Relaxed structures: I41/amd Sn(110) on I4/mcm Mo2B(211)

5 cells of Sn(110) on 2 of Mo2B(211), with [1-1-1] along [1-1-1]; the film is strained by +3.8% and −2.8% in the plane and −0.2% along its normal. The learned potential PET-MAD placed the film on the substrate, for up to three pairs of terminations. DFT then relaxed up to 6 Å on each side of the interface, with the rest of the substrate held and the rest of the film rigid, and the same atoms of each slab alone.

The interface (B24Mo48Sn30), relaxed in r2SCAN+rVV10:
102
Lattice="4.578 0 0 -1.7529 14.4839 0 0 0 38.4" pbc="T T F"
B 0.954 3.381 7.292
B 0.078 10.623 7.292
Mo 3.361 6.933 7.477
Mo 2.484 14.175 7.477
Mo 3.235 3.886 7.565
Mo 2.359 11.128 7.565
Mo 2.127 1.392 7.712
Mo 1.251 8.633 7.712
B -0.086 2.003 7.796
B -0.962 9.245 7.796
Mo 1.001 5.62 7.902
Mo 0.125 12.861 7.902
B 2.07 7.12 9.355
B 1.193 14.362 9.355
Mo 0.91 3.437 9.532
Mo 0.033 10.679 9.532
Mo 0.702 0.446 9.704
Mo -0.175 7.688 9.704
Mo 3.301 5.149 9.759
Mo 2.424 12.391 9.759
Mo 3.158 2.196 10.08
Mo 2.281 9.438 10.08
B 1.051 5.734 10.23
B 0.174 12.976 10.23
B -0.363 3.786 11.486
B -1.24 11.028 11.486
Mo 2.143 7.222 11.643
Mo 1.266 14.464 11.643
Mo 1.979 4.218 11.947
Mo 1.103 11.46 11.947
Mo 0.796 1.82 11.98
Mo -0.081 9.062 11.98
Mo -0.179 6.054 12.332
Mo -1.056 13.296 12.332
B 3.085 2.159 12.508
B 2.208 9.401 12.508
B 1.851 0.45 13.605
B 0.974 7.692 13.605
Mo -0.34 3.797 13.781
Mo -1.216 11.039 13.781
Mo 4.154 0.8 14.132
Mo 3.283 8.039 14.144
Mo 2.05 5.643 14.182
Mo 1.167 12.881 14.166
Mo 1.937 2.63 14.526
Mo 1.064 9.868 14.541
B -1.084 13.271 14.647
B -0.198 6.035 14.659
B 3.014 4.168 15.911
B 2.156 11.432 15.893
Mo 1.76 0.393 15.987
Mo 0.903 7.647 16.002
Mo 0.762 4.644 16.347
Mo -0.093 11.89 16.326
Mo 4.213 2.189 16.407
Mo 3.325 9.455 16.427
Mo 3.164 6.458 16.641
Mo 2.279 13.705 16.613
B 1.975 2.706 16.826
B 1.102 9.944 16.854
B -0.372 7.959 18.047
B 0.495 0.662 18.186
Mo 3.011 4.253 18.243
Mo 2.181 11.495 18.231
Mo 2.81 1.191 18.439
Mo 0.826 6.025 18.547
Mo -0.062 13.214 18.51
Mo 1.957 8.455 18.55
Mo 0.669 2.936 18.796
Mo -0.14 10.186 18.83
B 2.336 13.738 18.808
B 3.139 6.483 18.889
Sn -0.317 7.85 20.604
Sn 2.944 2.573 20.767
Sn 2.278 10.399 20.831
Sn 1.257 13.867 20.908
Sn 0.774 4.738 21.011
Sn -1.083 13.953 22.846
Sn 2.967 5.422 22.913
Sn 0.118 11.084 22.889
Sn 1.591 8.153 23.074
Sn 4.126 2.264 23.378
Sn 1.379 3.895 24.998
Sn 1.981 12.382 24.987
Sn 2.459 0.7 25.133
Sn -0.029 6.672 25.126
Sn 3.288 9.553 25.059
Sn 0.222 0.81 27.092
Sn 3.534 3.707 27.092
Sn 2.268 6.604 27.092
Sn 1.001 9.501 27.092
Sn -0.265 12.398 27.092
Sn 1.882 2.267 29.256
Sn 0.616 5.164 29.256
Sn -0.65 8.06 29.256
Sn 2.662 10.957 29.256
Sn 1.395 13.854 29.256
Sn 4.173 2.248 31.187
Sn 2.907 5.145 31.187
Sn 1.641 8.042 31.187
Sn 0.375 10.938 31.187
Sn -0.891 13.835 31.187

The strained slab of I41/amd Sn(110) alone (Sn30), relaxed in r2SCAN+rVV10:
30
Lattice="4.578 0 0 -1.7529 14.4839 0 0 0 24" pbc="T T F"
Sn 3.065 0.366 6.84
Sn 1.798 3.263 6.841
Sn 0.531 6.159 6.842
Sn -0.734 9.057 6.841
Sn 2.577 11.953 6.842
Sn 4.169 2.617 8.761
Sn 2.903 5.513 8.762
Sn 1.637 8.41 8.76
Sn 0.371 11.307 8.763
Sn -0.895 14.204 8.761
Sn 2.414 1.539 11.006
Sn 1.148 4.436 11.006
Sn -0.118 7.333 11.006
Sn 3.194 10.229 11.006
Sn 1.928 13.127 11.006
Sn 0.173 1.071 13.002
Sn 3.485 3.968 13.002
Sn 2.219 6.865 13.002
Sn 0.953 9.761 13.002
Sn -0.314 12.658 13.002
Sn 1.833 2.528 15.166
Sn 0.567 5.424 15.166
Sn -0.699 8.321 15.166
Sn 2.613 11.218 15.166
Sn 1.346 14.115 15.166
Sn 4.125 2.509 17.097
Sn 2.858 5.405 17.097
Sn 1.592 8.302 17.097
Sn 0.326 11.199 17.097
Sn -0.94 14.096 17.097
